Relaxed structures: R3m NiS(02-21) on F-43m LiZnP(110)

2 cells of NiS(02-21) on 3 of LiZnP(110), with [01-1-4] along [1-1-2]; the film is strained by +4.0% and +1.4% in the plane and −2.0% along its normal. The learned potential PET-MAD placed the film on the substrate, for up to three pairs of terminations. DFT then relaxed up to 6 Å on each side of the interface, with the rest of the substrate held and the rest of the film rigid, and the same atoms of each slab alone.

The interface (33 Li, 30 Ni, 33 P, 30 S and 33 Zn atoms), relaxed in r2SCAN+rVV10:
159
Lattice="4.023 5.6894 0 -8.0461 5.6894 0 0 0 46.08" pbc="T T F"
Li -4.021 5.625 6.668
Li 0.002 5.625 6.668
Li -4.021 11.315 6.668
P -6.033 7.103 6.859
P -2.01 7.103 6.859
P 2.013 7.103 6.859
Zn 0 2.505 7.301
Zn -4.023 8.194 7.301
Zn 0 8.194 7.301
P -4.022 4.304 8.854
P 0.001 4.304 8.854
Zn -6.033 5.736 8.855
Zn -2.01 5.736 8.855
Zn 2.013 5.736 8.855
P -4.022 9.994 8.854
Li -2.011 2.892 8.957
Li 2.012 2.892 8.957
Li -2.011 8.582 8.957
Zn 0 2.832 10.905
Li -4.021 5.682 10.895
Li 0.002 5.682 10.895
P -6.034 7.106 10.911
P -2.011 7.106 10.911
P 2.012 7.106 10.911
Zn -4.023 8.521 10.905
Zn 0 8.521 10.905
Li -4.021 11.372 10.895
Li -2.011 2.845 12.9
Li 2.012 2.845 12.9
P -4.023 4.267 12.9
P 0 4.267 12.9
Zn -6.034 5.689 12.9
Zn -2.011 5.689 12.9
Zn 2.012 5.689 12.9
Li -2.011 8.534 12.9
P -4.023 9.957 12.9
Li 0 0 14.912
P -2.012 1.422 14.912
Zn -4.023 2.845 14.912
Zn 0 2.845 14.912
Li -4.023 5.689 14.912
Li 0 5.689 14.912
P -6.035 7.112 14.912
P -2.011 7.112 14.912
Zn -4.023 8.534 14.912
Li -2.011 2.845 16.923
Li 2.011 2.845 16.923
P -4.023 4.267 16.923
P 0 4.267 16.923
Zn -6.034 5.689 16.923
Zn -2.011 5.689 16.923
Zn 2.012 5.689 16.923
Li -2.011 8.534 16.923
P -4.023 9.957 16.923
Li 0 0 18.935
P -2.011 1.422 18.935
Zn -4.023 2.845 18.935
Zn 0 2.845 18.935
Li -4.023 5.689 18.935
Li 0 5.689 18.935
P -6.035 7.112 18.935
P -2.011 7.112 18.935
Zn -4.023 8.534 18.935
Li -2.011 2.845 20.946
Li 2.012 2.845 20.946
P -4.023 4.267 20.946
P 0 4.267 20.946
Zn -6.034 5.689 20.946
Zn -2.011 5.689 20.946
Zn 2.012 5.689 20.946
Li -2.011 8.534 20.946
P -4.023 9.957 20.946
Zn 0.01 2.84 22.936
Li -4.031 5.699 22.939
Li 0.005 5.695 22.939
Li 4.019 5.688 22.949
Zn -0.009 8.521 22.935
P -6.039 7.104 22.964
P -2.014 7.099 22.967
P 2.013 7.109 22.953
Zn -4.031 8.532 22.952
Li -1.988 2.928 24.879
P -4.045 4.279 24.919
P 0.033 4.266 24.911
Li -2.035 8.554 24.937
Zn -6.062 5.69 24.998
Zn -1.994 5.667 25
Zn 2.013 5.653 24.956
Li -6.036 8.497 24.993
P -4.04 9.957 24.955
Zn -3.986 8.334 26.742
Zn -0.043 8.379 26.71
P -2.032 1.495 26.825
Zn 0.028 2.691 26.755
Li -3.974 5.609 26.961
P -2.003 7.095 26.977
Li 0.014 5.485 27.114
P -6.129 6.975 27.125
Li -4.215 11.095 27.317
Ni -5.66 8.875 28.45
S -1.06 3.74 28.645
Ni -3.126 3.244 28.94
Ni -1.439 1.484 29.017
S -3.515 9.291 28.988
S 1.726 5.16 29.054
S -4.081 5.172 29.188
Ni -6.354 5.63 29.321
Ni -2.569 6.978 29.267
Ni -0.372 5.532 29.689
S -0.556 7.726 29.943
S -6.467 7.693 30.029
Ni 3.482 4.984 30.546
Ni -2.623 4.972 30.866
S -1.232 1.329 31.275
S -6.544 5.015 31.494
S -3.159 7.039 31.464
S -0.612 4.902 31.726
Ni 0.455 2.806 31.837
Ni -1.535 8.589 31.844
Ni 0.534 7.097 31.855
Ni -5.41 7.154 31.883
S 2.518 3.709 32.291
S -3.478 3.625 32.352
Ni -7.449 6.381 33.157
Ni -1.455 6.409 33.194
S -0.022 2.734 34.007
S -5.393 6.527 34.005
S 0.642 6.527 34.005
S -2.034 8.424 34.007
Ni -2.334 2.947 34.283
Ni -4.418 4.423 34.283
Ni 1.616 4.423 34.283
Ni -4.346 8.637 34.283
S -2.349 5.138 34.789
S -4.361 10.827 34.789
Ni -6.403 7.934 35.534
Ni -0.369 7.934 35.534
S -2.319 2.375 36.439
S -4.959 4.243 36.442
S 1.076 4.243 36.442
S -4.331 8.064 36.439
Ni -1.239 4.425 36.754
Ni -3.387 5.943 36.755
Ni 2.647 5.943 36.755
Ni -3.251 10.114 36.754
S -7.332 6.623 37.081
S -1.298 6.623 37.081
Ni -3.298 3.79 38.067
Ni -5.309 9.479 38.067
Ni -0.221 1.841 38.837
Ni -6.16 6.043 38.831
Ni -0.126 6.043 38.831
Ni -2.232 7.531 38.837
S -1.149 3.872 38.928
S -3.935 5.845 38.931
S 2.1 5.845 38.931
S -3.16 9.561 38.928
S -6.297 8.082 39.459
S -0.263 8.082 39.459

The strained slab of R3m NiS(02-21) alone (30 Ni and 30 S atoms), relaxed in r2SCAN+rVV10:
60
Lattice="4.023 5.6894 0 -8.0461 5.6894 0 0 0 24" pbc="T T F"
S -0.483 3.366 6.525
S -2.494 9.057 6.526
S -3.521 4.98 6.941
S 2.515 4.983 6.942
Ni -2.461 3.085 7.15
Ni -4.473 8.776 7.151
Ni -5.651 5.111 7.46
Ni 0.382 5.111 7.458
Ni -0.19 1.58 7.626
S -5.967 7.27 7.614
Ni -2.198 7.272 7.627
S 0.067 7.269 7.614
Ni -2.534 4.968 8.849
Ni 3.499 4.969 8.851
S -1.101 1.248 9.545
S -6.47 4.9 9.506
S -0.434 4.9 9.506
S -3.112 6.936 9.545
Ni -5.494 7.001 9.812
Ni 0.541 7.001 9.812
Ni 0.411 2.846 9.892
Ni -1.6 8.535 9.892
S -3.495 3.549 10.282
S -5.507 9.238 10.283
Ni -7.546 6.359 11.134
Ni -1.512 6.359 11.135
S -0.07 2.671 12.001
S -5.441 6.464 11.999
S 0.593 6.464 11.999
S -2.082 8.361 12.001
Ni -2.382 2.884 12.277
Ni -4.466 4.36 12.277
Ni 1.568 4.36 12.277
Ni -4.394 8.574 12.277
S -2.397 5.075 12.782
S -4.409 10.764 12.782
Ni -6.451 7.871 13.528
Ni -0.417 7.871 13.528
S -2.367 2.312 14.433
S -5.007 4.18 14.436
S 1.028 4.18 14.436
S -4.379 8.001 14.433
Ni -1.287 4.362 14.748
Ni -3.435 5.88 14.749
Ni 2.599 5.88 14.749
Ni -3.299 10.051 14.748
S -7.38 6.56 15.075
S -1.346 6.56 15.075
Ni -3.346 3.727 16.061
Ni -5.357 9.416 16.061
Ni -0.269 1.778 16.831
Ni -6.208 5.98 16.825
Ni -0.174 5.98 16.825
Ni -2.28 7.468 16.831
S -1.197 3.809 16.922
S -3.983 5.782 16.925
S 2.052 5.782 16.925
S -3.208 9.498 16.922
S -6.345 8.02 17.453
S -0.311 8.02 17.453
